Relaxed point defects in ScMgAuO3 (R3m)

Each is one defect in a periodic cell, named by the atoms that it adds and removes. Nearby atoms may have rearranged, and its site needn't be the most stable one. Unless it was free, the lattice is the bulk crystal's, which may come from another functional.

One O vacancy (Au9Mg9O26Sc9, charge +2), loosely relaxed in r2SCAN:
53
Lattice="-4.872 -8.4385 0 4.872 -8.4385 0 1.624 -4.6881 8.6176" pbc="T T T"
Sc 3.259 -11.251 0.065
Sc -0.002 -11.248 0.055
Sc 1.629 -8.43 0.069
O 0.051 -13.138 0.979
O -1.612 -10.266 0.982
O -0.037 -7.528 0.97
O 3.301 -7.538 0.98
O -1.665 -4.706 0.971
O 1.625 -4.687 1.012
O -0.003 -1.817 0.981
O 1.622 -10.318 1.056
Mg 3.241 -13.122 2.941
Mg -0.011 -7.496 2.941
Mg -0.009 -13.121 2.956
Mg -1.632 -10.308 2.958
Mg 1.618 -10.308 3.043
Mg 4.869 -10.308 2.964
Mg 3.245 -7.497 2.964
Mg 1.623 -4.681 2.996
O -0.013 -5.624 3.448
O -0.043 -16.895 3.522
O -1.621 -14.065 3.497
O 1.615 -14.037 3.468
O -0.021 -11.254 3.504
O 3.254 -11.257 3.486
O -3.252 -11.237 3.5
O -1.62 -8.441 3.467
O 1.612 -8.415 3.483
Mg 1.599 -15.939 3.719
Au 1.657 -13.956 5.536
Au -1.517 -8.46 5.535
Au -0.034 -5.646 5.5
Au -0.096 -16.942 5.598
Au -1.628 -14.035 5.565
Au -3.224 -11.269 5.569
Au -0.049 -11.278 5.574
Au 3.256 -11.264 5.554
Au 1.616 -8.417 5.551
O 4.778 -14.122 7.547
O 1.69 -19.724 7.64
O 0.009 -16.879 7.624
O 3.262 -16.775 7.563
O 1.724 -14.103 7.561
O -1.617 -13.994 7.637
O -0.064 -11.293 7.646
O 3.259 -11.269 7.605
O 1.619 -8.424 7.602
Sc 0.165 -13.223 8.39
Sc -1.62 -10.128 8.389
Sc 1.462 -4.785 8.357
Sc 1.634 -10.306 8.581
Sc 4.87 -10.316 8.602
Sc 3.246 -7.501 8.597

One O vacancy (Au9Mg9O26Sc9, charge +1, atomic moments summing to 0.4 μB), loosely relaxed in r2SCAN:
53
Lattice="-4.872 -8.4385 0 4.872 -8.4385 0 1.624 -4.6881 8.6176" pbc="T T T"
Sc -0.002 -11.252 0.027
Sc 3.248 -11.252 0.028
Sc 1.622 -8.435 0.025
O 0.016 -13.129 1
O -1.62 -10.3 1.003
O 1.622 -10.314 1.042
O -0.008 -7.516 0.995
O 3.258 -7.52 0.996
O -1.639 -4.69 0.994
O 1.624 -4.689 1.019
O -0.008 -1.859 0.998
Mg -0.007 -13.12 2.97
Mg 3.246 -13.116 2.963
Mg -1.628 -10.313 2.974
Mg 1.62 -10.308 3.019
Mg 4.869 -10.307 2.973
Mg 0.002 -7.495 2.964
Mg 3.246 -7.497 2.972
Mg 1.623 -4.681 2.995
Mg 1.619 -15.934 3.186
O -0.017 -16.88 3.5
O -1.624 -14.063 3.498
O 1.62 -14.039 3.479
O -0.011 -11.252 3.506
O -3.253 -11.241 3.5
O 3.251 -11.249 3.491
O -1.61 -8.443 3.478
O 1.621 -8.424 3.492
O -0.007 -5.621 3.471
Au 1.635 -14.047 5.543
Au -1.607 -8.434 5.543
Au -0.013 -5.634 5.531
Au -0.015 -16.886 5.569
Au -1.626 -14.042 5.569
Au -3.231 -11.263 5.569
Au -0.031 -11.27 5.575
Au 3.251 -11.255 5.557
Au 1.619 -8.43 5.557
O 1.665 -19.712 7.63
O 0.007 -16.876 7.608
O 3.246 -16.833 7.585
O 1.654 -14.089 7.585
O 4.835 -14.092 7.58
O -1.62 -14.019 7.631
O -0.041 -11.278 7.635
O 3.252 -11.261 7.602
O 1.619 -8.434 7.602
Sc 0.091 -13.177 8.502
Sc -1.622 -10.209 8.488
Sc 1.536 -4.739 8.48
Sc 1.629 -10.309 8.595
Sc 4.868 -10.31 8.604
Sc 3.247 -7.504 8.601

One Sc vacancy (Au9Mg9O27Sc8, charge -3), relaxed in r2SCAN:
53
Lattice="-4.872 -8.4385 0 4.872 -8.4385 0 1.624 -4.6881 8.6176" pbc="T T T"
Sc -1.698 -8.439 0.002
Sc -3.281 -5.698 0.005
Sc 0.001 -5.631 0.019
O 0.005 -7.504 0.997
O -1.617 -4.694 1
O 1.623 -4.694 0.993
O 0.001 -13.125 1.069
O -1.617 -10.325 1.066
O 1.623 -10.324 1.055
O -2.985 -7.358 1.128
O 3.007 -7.369 1.097
O -0.002 -2.159 1.098
Mg 3.239 -13.128 2.931
Mg -0.011 -7.499 2.929
Mg 1.617 -4.683 2.927
Mg 1.628 -15.93 2.999
Mg -0.01 -13.127 3
Mg -1.633 -10.311 2.998
Mg 1.618 -10.312 2.98
Mg 4.869 -10.321 2.97
Mg 3.232 -7.49 2.972
O -0.002 -5.621 3.441
O -0.01 -16.875 3.489
O -1.645 -14.046 3.493
O 1.619 -14.045 3.528
O -3.246 -11.265 3.495
O 3.232 -11.259 3.491
O -0.005 -11.247 3.49
O -1.616 -8.441 3.527
O 1.602 -8.441 3.491
Au 3.239 -11.255 5.549
Au 1.615 -8.445 5.548
Au -0.051 -5.656 5.518
Au -0.001 -16.875 5.573
Au -1.591 -14.082 5.557
Au 1.62 -14.059 5.599
Au -3.245 -11.21 5.56
Au 0.004 -11.249 5.555
Au -1.621 -8.446 5.597
O 1.629 -19.478 7.537
O -1.43 -14.178 7.532
O 4.672 -14.191 7.499
O 0.012 -16.877 7.608
O 3.242 -16.886 7.624
O 1.624 -14.081 7.626
O 0.014 -11.251 7.57
O 3.238 -11.249 7.565
O 1.627 -8.463 7.564
Sc 1.625 -15.946 8.598
Sc 3.328 -13.128 8.603
Sc 4.907 -10.385 8.614
Sc 0.042 -7.442 8.605
Sc 3.207 -7.443 8.61

One Au vacancy (Au8Mg9O27Sc9, charge -1), loosely relaxed in r2SCAN:
53
Lattice="-4.872 -8.4385 0 4.872 -8.4385 0 1.624 -4.6881 8.6176" pbc="T T T"
Sc 0.002 -5.627 0.005
Sc -0.005 -16.882 0.368
O 0.021 -13.151 1.028
O -1.632 -10.29 1.029
O 1.634 -10.313 1.004
O -0.003 -7.501 1.014
O -3.13 -7.438 1.028
O 3.129 -7.437 1.025
O -1.623 -4.698 1.014
O 1.601 -4.706 1.033
O 0 -2.013 1.024
O -0.005 -16.877 2.963
Mg 1.623 -15.933 2.993
Mg -0.01 -13.137 2.984
Mg 3.248 -13.129 2.972
Mg -1.648 -10.307 2.986
Mg 1.624 -10.307 2.955
Mg 4.875 -10.323 2.989
Mg -0.007 -7.492 2.974
Mg 3.239 -7.486 2.991
Mg 1.618 -4.688 2.991
O 1.623 -14.055 3.506
O 3.238 -11.257 3.488
O -0.009 -11.248 3.468
O -1.623 -8.433 3.51
O 1.61 -8.434 3.491
O -0.007 -5.624 3.534
O -1.634 -14.053 3.551
O -3.253 -11.26 3.553
Au 0.002 -11.247 5.533
Au 3.248 -11.239 5.543
Au 1.635 -8.446 5.544
Au -1.649 -14.053 5.626
Au 1.612 -14.071 5.559
Au -3.256 -11.285 5.628
Au -1.639 -8.437 5.562
Au 0.028 -5.607 5.617
O 3.242 -16.882 7.588
O 1.622 -14.075 7.588
O 0.019 -11.245 7.567
O 3.226 -11.246 7.57
O 1.623 -8.47 7.569
O 1.627 -19.765 7.672
O 0.007 -16.876 7.652
O -1.679 -14.032 7.67
O 4.931 -14.036 7.667
Sc -0.004 -18.715 8.535
Sc -1.59 -15.967 8.535
Sc 1.575 -15.971 8.579
Sc -0.006 -13.126 8.576
Sc 3.257 -13.124 8.588
Sc -1.625 -10.324 8.578
Sc 0.008 -7.499 8.586

One interstitial O atom (Au9Mg9O28Sc9, charge -2), loosely relaxed in r2SCAN:
55
Lattice="-4.872 -8.4385 0 4.872 -8.4385 0 1.624 -4.6881 8.6176" pbc="T T T"
Sc 0.009 -11.247 0.021
Sc 1.71 -14.121 0.28
Sc -1.63 -8.335 0.283
Sc -0.088 -5.679 0.259
O 3.245 -7.517 0.934
O -0.014 -1.877 0.933
O 1.638 -10.308 0.955
O -3.571 -7.692 1.017
O 0.311 -7.661 1.011
O -1.614 -4.346 1.009
O -0.01 -13.132 1.104
O -1.629 -10.325 1.104
O 1.639 -4.683 1.061
O -1.647 -6.58 1.678
Mg 1.717 -15.882 2.92
Mg 3.239 -13.233 2.905
Mg 1.635 -10.303 2.918
Mg 4.848 -10.3 2.898
Mg 3.242 -7.519 2.899
Mg -0.099 -7.448 2.905
Mg 1.672 -4.653 3.004
Mg -0.02 -13.107 3.054
Mg -1.619 -10.334 3.053
O 0.021 -16.858 3.487
O -1.624 -14.092 3.505
O 3.243 -11.282 3.48
O -3.276 -11.226 3.503
O 1.591 -8.421 3.482
O 0.073 -5.577 3.471
O 1.571 -14.029 3.586
O 0.023 -11.235 3.551
O -1.622 -8.495 3.585
Au 3.233 -11.219 5.545
Au 1.636 -8.464 5.547
Au 0.035 -5.6 5.481
Au 0.003 -16.866 5.555
Au -1.59 -14.089 5.578
Au 1.558 -14.042 5.628
Au -3.253 -11.199 5.576
Au 0.012 -11.242 5.64
Au -1.644 -8.503 5.627
O 4.862 -14.075 7.477
O 1.661 -19.621 7.606
O 3.195 -16.957 7.646
O 0.012 -16.874 7.614
O -1.543 -14.074 7.608
O 1.536 -14.075 7.647
O 3.22 -11.184 7.586
O 1.671 -8.507 7.589
O -0.004 -11.259 7.683
Sc 3.259 -13.133 8.436
Sc 0.001 -7.494 8.434
Sc 1.605 -4.699 8.429
Sc 4.871 -10.325 8.6
Sc 3.239 -7.499 8.6

One interstitial Mg atom (Au9Mg10O27Sc9, charge +2), loosely relaxed in r2SCAN:
55
Lattice="-4.872 -8.4385 0 4.872 -8.4385 0 1.624 -4.6881 8.6176" pbc="T T T"
Sc -4.864 -8.437 0.013
Sc -0.058 -11.287 0.191
Sc 3.307 -11.288 0.236
Sc 1.622 -8.373 0.232
O -0.004 -13.159 1.022
O -1.651 -10.307 1.021
O -3.24 -7.5 1.016
O 1.633 -4.688 0.97
O 1.62 -10.319 1.102
O -0.035 -7.49 1.065
O 3.275 -7.488 1.065
O -1.628 -4.727 1.065
O 0.029 -1.863 1.067
Mg 1.641 -4.672 2.915
Mg 1.616 -15.937 2.99
Mg -0.036 -13.132 2.969
Mg 3.242 -13.131 3.042
Mg -1.65 -10.334 2.966
Mg 4.882 -10.3 3.049
Mg -0.017 -7.487 3.044
Mg 3.256 -7.49 3.046
Mg 1.616 -10.308 3.089
O 0.007 -16.864 3.539
O -1.644 -14.051 3.519
O 1.582 -14.048 3.484
O -3.25 -11.266 3.519
O -0.027 -11.262 3.492
O 3.252 -11.251 3.53
O -1.639 -8.477 3.484
O 1.615 -8.418 3.53
O 0.036 -5.591 3.49
Au 1.373 -13.911 5.524
Au -1.628 -8.756 5.521
Au 0.271 -5.453 5.527
Au 0.02 -16.864 5.589
Au -1.627 -14.063 5.571
Au -3.24 -11.265 5.57
Au -0.016 -11.264 5.557
Au 3.249 -11.277 5.595
Au 1.597 -8.416 5.595
Mg 3.266 -15.003 6.663
O 1.636 -19.707 7.605
O 0.042 -16.857 7.622
O 3.259 -16.786 7.603
O -1.628 -14.055 7.606
O 1.716 -14.111 7.605
O 4.796 -14.111 7.618
O -0.001 -11.258 7.596
O 3.243 -11.317 7.636
O 1.568 -8.416 7.637
Sc -0.008 -13.12 8.61
Sc -1.62 -10.326 8.611
Sc 1.628 -10.313 8.587
Sc 4.866 -10.316 8.557
Sc 3.245 -7.508 8.557

One interstitial Mg atom (Au9Mg10O27Sc9, charge +1, atomic moments summing to 0.8 μB), loosely relaxed in r2SCAN:
55
Lattice="-4.872 -8.4385 0 4.872 -8.4385 0 1.624 -4.6881 8.6176" pbc="T T T"
Sc -1.641 -8.422 0.115
Sc 1.626 -8.395 0.138
Sc -0.031 -11.278 0.243
Sc 3.275 -11.281 0.317
O -0.024 -13.185 1.039
O -1.672 -10.328 1.036
O -3.296 -7.461 0.982
O 0.026 -7.463 1.03
O 3.262 -7.494 1.044
O 1.631 -4.684 0.968
O -1.614 -4.755 1.086
O 0.046 -1.828 1.077
O 1.615 -10.236 1.177
Mg 1.647 -4.663 2.908
Mg 1.596 -15.896 2.959
Mg -0.042 -13.142 2.979
Mg -1.649 -10.288 2.983
Mg 4.896 -10.271 3.046
Mg -0.001 -7.454 3.01
Mg 3.243 -7.491 3.021
Mg 3.24 -13.132 3.052
Mg 1.602 -10.271 3.136
O -1.64 -8.384 3.206
O -0.001 -16.837 3.543
O -1.653 -14.058 3.521
O 1.577 -14.023 3.517
O -3.254 -11.265 3.5
O -0.025 -11.277 3.486
O 3.256 -11.232 3.496
O 0.045 -5.564 3.494
O 1.611 -8.384 3.572
Au -1.569 -9.053 5.431
Au 0.214 -5.462 5.537
Au 0.051 -16.84 5.6
Au -1.628 -14.064 5.581
Au 1.436 -13.94 5.562
Au -3.284 -11.294 5.554
Au 0.034 -11.35 5.564
Au 3.256 -11.244 5.566
Au 1.551 -8.379 5.632
Mg 3.286 -15.246 6.591
O 1.603 -19.71 7.587
O 0.057 -16.848 7.635
O 4.777 -14.151 7.602
O 1.726 -14.148 7.614
O -1.606 -14.039 7.619
O 0.018 -11.301 7.611
O 3.251 -11.28 7.601
O 1.544 -8.393 7.672
O 3.266 -16.72 7.838
Sc -1.626 -10.283 8.531
Sc 6.492 -13.123 8.613
Sc 1.626 -10.308 8.577
Sc 4.865 -10.309 8.572
Sc 3.246 -7.495 8.555

One interstitial Sc atom (Au9Mg9O27Sc10, charge +3), loosely relaxed in r2SCAN:
55
Lattice="-4.872 -8.4385 0 4.872 -8.4385 0 1.624 -4.6881 8.6176" pbc="T T T"
Sc -4.852 -8.429 0.003
Sc -0.067 -11.292 0.211
Sc 3.325 -11.292 0.257
Sc 1.63 -8.354 0.253
O 1.633 -4.687 0.91
O 0 -13.167 0.988
O -1.658 -10.3 0.987
O -3.239 -7.498 0.983
O -0.04 -7.487 1.027
O 3.287 -7.482 1.042
O -1.627 -4.735 1.03
O 0.04 -1.855 1.043
O 1.625 -10.315 1.075
Mg -0.042 -13.135 2.931
Mg -1.658 -10.341 2.929
Mg 1.639 -4.672 2.852
Mg 1.608 -15.945 2.955
Mg 3.24 -13.135 3.006
Mg 4.882 -10.3 3.03
Mg -0.018 -7.494 3.003
Mg 3.259 -7.486 3.028
Mg 1.619 -10.308 3.07
O 1.58 -14.057 3.444
O -1.643 -8.476 3.439
O 0.035 -5.599 3.446
O 0.005 -16.865 3.524
O -1.652 -14.044 3.495
O -3.253 -11.274 3.495
O -0.028 -11.263 3.456
O 3.253 -11.259 3.504
O 1.615 -8.416 3.503
Au -1.631 -14.055 5.541
Au 1.246 -13.886 5.468
Au -3.246 -11.262 5.542
Au -0.002 -11.263 5.52
Au -1.644 -8.872 5.464
Au 0.387 -5.418 5.463
Au 0.03 -16.854 5.568
Au 3.251 -11.3 5.565
Au 1.58 -8.405 5.565
Sc 3.271 -14.992 6.536
O 1.645 -19.711 7.571
O 0.061 -16.846 7.597
O 3.26 -16.757 7.563
O 1.732 -14.124 7.562
O 4.791 -14.119 7.576
O -1.628 -14.042 7.57
O -0.006 -11.26 7.556
O 3.246 -11.341 7.602
O 1.55 -8.402 7.602
Sc 1.627 -10.314 8.532
Sc 4.869 -10.319 8.509
Sc 3.243 -7.505 8.51
Sc -0.016 -13.113 8.592
Sc -1.617 -10.338 8.595

One interstitial Sc atom (Au9Mg9O27Sc10, charge +2, atomic moments summing to 0.8 μB), loosely relaxed in r2SCAN:
55
Lattice="-4.872 -8.4385 0 4.872 -8.4385 0 1.624 -4.6881 8.6176" pbc="T T T"
Sc -1.655 -8.413 0.072
Sc 1.635 -8.377 0.152
Sc -0.043 -11.282 0.28
Sc 3.302 -11.286 0.359
O -3.286 -7.462 0.943
O 1.634 -4.683 0.911
O -0.012 -13.195 1.003
O -1.678 -10.308 0.996
O 0.015 -7.473 0.985
O 3.271 -7.497 1.019
O -1.62 -4.77 1.051
O 0.062 -1.819 1.053
O 1.622 -10.231 1.162
Mg 1.584 -15.898 2.92
Mg -0.055 -13.138 2.94
Mg -1.662 -10.282 2.936
Mg 1.644 -4.659 2.851
Mg 3.234 -13.143 3.019
Mg 4.896 -10.268 3.029
Mg 0 -7.459 2.962
Mg 3.242 -7.488 3.005
Mg 1.604 -10.27 3.124
O -1.647 -8.372 3.193
O -0.034 -11.269 3.443
O 0.045 -5.572 3.446
O -0.004 -16.836 3.526
O -1.662 -14.051 3.492
O 1.563 -14.027 3.467
O -3.256 -11.268 3.474
O 3.258 -11.243 3.46
O 1.606 -8.381 3.553
Au -1.609 -9.125 5.365
Au -1.631 -14.053 5.544
Au 1.332 -13.922 5.497
Au -3.3 -11.294 5.525
Au 0.042 -11.341 5.523
Au 3.261 -11.262 5.53
Au 0.32 -5.426 5.475
Au 0.069 -16.829 5.578
Au 1.526 -8.367 5.608
Sc 3.295 -15.244 6.522
O 1.605 -19.721 7.554
O 0.081 -16.837 7.611
O 1.776 -14.199 7.551
O 4.772 -14.176 7.557
O -1.608 -14.033 7.575
O 0.02 -11.304 7.567
O 3.255 -11.3 7.564
O 1.524 -8.381 7.645
O 3.276 -16.692 7.823
Sc -1.623 -10.302 8.501
Sc 1.628 -10.308 8.527
Sc 4.868 -10.309 8.522
Sc 3.248 -7.496 8.503
Sc -3.239 -13.119 8.595

One interstitial Au atom (Au10Mg9O27Sc9, charge +1), loosely relaxed in r2SCAN:
55
Lattice="-4.872 -8.4385 0 4.872 -8.4385 0 1.624 -4.6881 8.6176" pbc="T T T"
Sc 0.017 -16.869 0.059
Sc 1.63 -14.082 0.072
Sc -1.634 -8.426 0.065
O -1.607 -10.37 0.948
O 1.608 -10.324 0.912
O 1.646 -4.677 0.947
O -0.04 -13.092 0.954
O 0.017 -7.478 1.041
O 3.228 -7.472 1.003
O -1.597 -4.678 1.034
O 0.012 -1.911 0.999
O -3.236 -7.497 1.096
Mg -0.06 -13.101 2.887
Mg -1.63 -10.382 2.878
Mg 1.602 -10.312 2.903
Mg 1.65 -4.674 2.883
Mg 3.252 -13.1 3.008
Mg 4.876 -10.318 2.961
Mg -0.005 -7.486 3.022
Mg 3.234 -7.492 2.963
Mg 1.643 -15.92 3.079
O -0.008 -16.873 3.448
O -1.611 -8.55 3.445
O -1.638 -14.058 3.49
O 1.552 -13.981 3.452
O -3.249 -11.267 3.489
O -0.007 -11.256 3.49
O 3.229 -11.215 3.467
O 1.619 -8.45 3.467
O 0.056 -5.569 3.478
Au -0.013 -16.878 5.496
Au 1.198 -13.686 5.521
Au 3.234 -11.208 5.524
Au -1.566 -9.073 5.517
Au 1.627 -8.448 5.523
Au 0.41 -5.325 5.543
Au -1.623 -14.072 5.558
Au -3.238 -11.284 5.556
Au -0.011 -11.277 5.558
Au 3.18 -15.087 5.764
O 0 -16.882 7.517
O 1.658 -19.714 7.598
O 3.289 -17.032 7.582
O -1.622 -14.033 7.601
O 4.968 -13.996 7.598
O 1.53 -13.95 7.579
O -0.013 -11.265 7.604
O 3.235 -11.256 7.559
O 1.612 -8.449 7.557
Sc 1.619 -15.943 8.476
Sc 4.874 -10.313 8.531
Sc 3.249 -7.501 8.527
Sc 3.249 -13.095 8.589
Sc 1.624 -10.312 8.6
Sc 0.022 -7.512 8.574

O in place of one Mg atom (Au9Mg8O28Sc9, charge -2), loosely relaxed in r2SCAN:
54
Lattice="-4.872 -8.4385 0 4.872 -8.4385 0 1.624 -4.6881 8.6176" pbc="T T T"
Sc 0.053 -11.228 0.113
Sc 0.077 -16.837 0.312
O -3.111 -7.425 0.87
O 0.029 -13.153 1.038
O -1.624 -10.285 1.039
O 1.699 -10.275 1.041
O 0.037 -7.468 0.982
O 3.167 -7.432 0.991
O -1.571 -4.679 0.984
O 1.651 -4.678 1.004
O 0.025 -1.985 0.996
O 0.406 -16.629 2.621
Mg 4.952 -10.345 2.924
Mg 3.265 -7.419 2.92
Mg 0.061 -13.165 3.003
Mg 3.261 -13.175 2.955
Mg -1.619 -10.252 3.005
Mg 1.683 -10.277 3.014
Mg -0.038 -7.464 2.954
Mg 1.658 -4.669 2.965
O 3.306 -11.287 3.447
O 0.024 -11.244 3.419
O 1.623 -8.366 3.442
O -1.607 -14.025 3.52
O -3.204 -11.258 3.523
O 0.051 -5.595 3.501
O 1.667 -13.932 3.598
O -1.477 -8.479 3.6
O 4.372 -8.731 3.775
Au 3.287 -11.269 5.508
Au 0.042 -11.233 5.489
Au 1.632 -8.402 5.504
Au 1.662 -14.065 5.584
Au -1.621 -14.038 5.593
Au -3.222 -11.268 5.597
Au -1.594 -8.418 5.584
Au 0.057 -5.597 5.584
Au 0.008 -16.876 5.685
O 0.078 -11.213 7.527
O 1.633 -19.712 7.637
O 3.24 -16.831 7.637
O -1.63 -14.057 7.633
O 1.664 -14.106 7.64
O 4.95 -14.026 7.639
O 3.275 -11.224 7.553
O 1.668 -8.437 7.552
O 0.092 -16.827 7.685
Sc 3.279 -13.111 8.545
Sc 0.029 -7.487 8.548
Sc 0.037 -18.74 8.573
Sc -1.592 -15.915 8.574
Sc 0.018 -13.093 8.587
Sc -1.582 -10.319 8.583
Sc 1.653 -10.299 8.586

O in place of one Mg atom (Au9Mg8O28Sc9, charge -4), loosely relaxed in r2SCAN:
54
Lattice="-4.872 -8.4385 0 4.872 -8.4385 0 1.624 -4.6881 8.6176" pbc="T T T"
Sc 0.115 -11.193 0.227
Sc 0.14 -16.807 0.385
O -2.932 -7.334 0.76
O 0.029 -7.437 0.938
O -1.544 -4.707 0.944
O 3.088 -7.314 1.004
O 1.66 -4.675 0.993
O 0.088 -2.12 1.004
O 0.116 -13.161 1.062
O -1.594 -10.21 1.057
O 1.78 -10.236 1.094
O 0.192 -16.772 2.253
Mg 3.233 -13.236 2.899
Mg -0.105 -7.449 2.893
Mg 0.058 -13.182 3.006
Mg -1.652 -10.22 3.002
Mg 4.882 -10.135 2.982
Mg 3.415 -7.574 2.977
Mg 1.639 -4.674 2.958
Mg 1.778 -10.22 3.086
O 0.036 -11.221 3.332
O 3.309 -11.401 3.395
O 1.525 -8.301 3.379
O -1.611 -14.068 3.504
O -3.247 -11.231 3.51
O 0.028 -5.603 3.499
O 1.647 -13.984 3.604
O -1.541 -8.446 3.608
O 3.848 -9.02 4.216
Au 0.078 -11.201 5.398
Au 3.275 -11.405 5.476
Au 1.515 -8.339 5.46
Au -1.611 -14.056 5.575
Au 1.678 -14.106 5.598
Au -3.228 -11.247 5.582
Au -1.625 -8.369 5.602
Au 0.072 -5.585 5.597
Au -0.227 -17.034 5.914
O 0.152 -11.17 7.417
O 3.295 -11.233 7.529
O 1.676 -8.426 7.518
O 1.651 -19.669 7.623
O -1.585 -14.071 7.615
O 3.27 -16.763 7.654
O 1.747 -14.121 7.651
O 4.978 -14.012 7.665
O 0.213 -16.768 7.837
Sc 0.068 -13.074 8.49
Sc -1.538 -10.292 8.511
Sc 1.693 -10.279 8.536
Sc 0.071 -18.726 8.587
Sc -1.555 -15.904 8.591
Sc 3.333 -13.072 8.601
Sc 0.1 -7.466 8.587

O in place of one Mg atom (Au9Mg8O28Sc9, charge -3, atomic moments summing to 0.9 μB), relaxed in r2SCAN:
54
Lattice="-4.872 -8.4385 0 4.872 -8.4385 0 1.624 -4.6881 8.6176" pbc="T T T"
Sc 0.091 -11.206 0.184
Sc 0.108 -16.826 0.391
O -3.005 -7.378 0.801
O 0.036 -7.451 0.948
O -1.608 -10.24 1.049
O 3.125 -7.373 0.994
O -1.552 -4.696 0.955
O 1.656 -4.678 1
O 0.057 -2.061 0.995
O 0.08 -13.159 1.053
O 1.75 -10.253 1.066
O 0.264 -16.73 2.394
Mg 3.245 -13.209 2.918
Mg -0.073 -7.454 2.912
Mg 3.367 -7.498 2.948
Mg 0.059 -13.168 3.009
Mg -1.641 -10.226 3.005
Mg 1.731 -10.248 3.045
Mg 4.924 -10.215 2.951
Mg 1.645 -4.67 2.965
O 3.306 -11.353 3.417
O 0.027 -11.225 3.367
O 1.567 -8.328 3.405
O -1.609 -14.046 3.514
O -3.229 -11.24 3.519
O 0.036 -5.6 3.503
O 1.655 -13.959 3.599
O -1.515 -8.451 3.603
O 4.014 -8.927 4.093
Au 0.062 -11.21 5.433
Au 3.282 -11.349 5.484
Au 1.565 -8.365 5.472
Au 1.673 -14.091 5.587
Au -1.621 -14.04 5.587
Au -3.223 -11.259 5.594
Au -1.614 -8.382 5.591
Au 0.067 -5.588 5.592
Au -0.11 -16.954 5.824
O 0.121 -11.188 7.459
O 3.296 -11.222 7.533
O 1.684 -8.431 7.524
O 1.642 -19.695 7.637
O 3.255 -16.793 7.645
O -1.611 -14.065 7.629
O 1.715 -14.121 7.641
O 4.972 -14.018 7.653
O 0.165 -16.793 7.781
Sc 0.048 -13.083 8.518
Sc -1.556 -10.308 8.536
Sc 0.063 -18.735 8.591
Sc -1.571 -15.907 8.592
Sc 3.311 -13.09 8.565
Sc 1.679 -10.288 8.553
Sc 0.071 -7.478 8.558

O in place of one Sc atom (Au9Mg9O28Sc8, charge -3), loosely relaxed in r2SCAN:
54
Lattice="-4.872 -8.4385 0 4.872 -8.4385 0 1.624 -4.6881 8.6176" pbc="T T T"
Sc -1.688 -8.458 0.006
O 0.078 -7.526 0.939
O -1.583 -4.616 0.936
O 1.625 -10.328 1.017
O 1.604 -4.71 0.959
O 0.014 -13.15 1.06
O -1.617 -10.329 1.062
O -3.538 -7.808 1.054
O 3.02 -7.388 1.059
O -0.002 -2.139 1.054
O -2.362 -6.914 1.411
Mg 3.137 -13.187 2.864
Mg 4.803 -10.352 2.932
Mg 1.566 -10.336 2.945
Mg -0.116 -7.539 2.865
Mg 3.158 -7.519 2.943
Mg 1.528 -4.721 2.89
Mg -0.092 -13.151 2.991
Mg -1.698 -10.364 2.992
Mg 1.538 -15.975 3.073
O 3.168 -11.31 3.445
O 1.515 -8.462 3.445
O -0.096 -5.663 3.38
O -0.112 -16.923 3.518
O -1.729 -14.073 3.459
O -3.32 -11.307 3.464
O -0.055 -11.274 3.469
O -1.692 -8.508 3.529
O 1.513 -14.068 3.552
Au -1.621 -14.109 5.522
Au -0.043 -11.279 5.536
Au 3.204 -11.281 5.501
Au -3.286 -11.224 5.527
Au 1.573 -8.462 5.499
Au -0.101 -5.683 5.453
Au -0.051 -16.907 5.587
Au 1.561 -14.069 5.607
Au -1.662 -8.485 5.59
O 4.658 -14.199 7.434
O 1.627 -19.452 7.5
O -1.383 -14.21 7.488
O 3.24 -11.246 7.517
O 1.637 -8.468 7.512
O 0.018 -16.885 7.617
O 3.226 -16.909 7.617
O 1.59 -14.088 7.628
O -0.033 -11.286 7.554
Sc 3.21 -18.788 8.586
Sc 1.618 -15.945 8.597
Sc 3.338 -13.127 8.564
Sc 4.9 -10.399 8.589
Sc 1.622 -10.323 8.589
Sc 3.199 -7.451 8.581
Sc 0.056 -7.43 8.562

O in place of one Sc atom (Au9Mg9O28Sc8, charge -5), loosely relaxed in r2SCAN:
54
Lattice="-4.872 -8.4385 0 4.872 -8.4385 0 1.624 -4.6881 8.6176" pbc="T T T"
Sc 3.285 -5.724 0.017
Sc 1.568 -2.762 0.004
Sc 0.025 -11.249 0.065
O 0.008 -7.536 0.885
O -1.628 -4.674 0.895
O 1.662 -10.307 1.011
O 1.573 -4.714 0.977
O 0.071 -13.174 1.081
O -1.622 -10.251 1.076
O -2.621 -7.158 1.103
O 2.649 -7.214 1.098
O -0.035 -2.495 1.078
O 0.019 -16.822 1.727
Mg 1.445 -16.03 2.797
Mg 3.237 -13.119 2.83
Mg 4.87 -10.06 2.775
Mg 3.443 -7.602 2.796
Mg -0.013 -7.498 2.819
Mg 1.655 -10.287 2.933
Mg 1.611 -4.675 2.904
Mg 0.005 -13.167 3.003
Mg -1.66 -10.274 2.999
O 0.001 -11.243 3.374
O 3.273 -11.231 3.403
O 1.637 -8.414 3.404
O -0.018 -5.626 3.376
O -1.639 -14.09 3.451
O 1.636 -14.09 3.482
O -3.287 -11.221 3.452
O -1.648 -8.399 3.48
O -0.004 -16.884 4.01
Au 0.012 -11.247 5.442
Au 3.25 -11.236 5.45
Au 1.632 -8.446 5.447
Au -1.601 -14.112 5.521
Au 1.633 -14.107 5.547
Au -3.269 -11.205 5.525
Au -1.649 -8.415 5.543
Au -0.047 -5.653 5.455
Au 0.006 -16.893 5.927
O 4.705 -14.174 7.445
O 0.036 -11.243 7.441
O 1.62 -19.524 7.525
O -1.469 -14.181 7.514
O 3.237 -11.23 7.463
O 1.648 -8.485 7.46
O 3.205 -16.872 7.583
O 1.624 -14.131 7.584
O 0.027 -16.883 7.91
Sc 3.313 -13.111 8.522
Sc 0.057 -7.468 8.517
Sc -0.062 -13.114 8.552
Sc -1.628 -10.39 8.565
Sc 1.637 -10.319 8.593
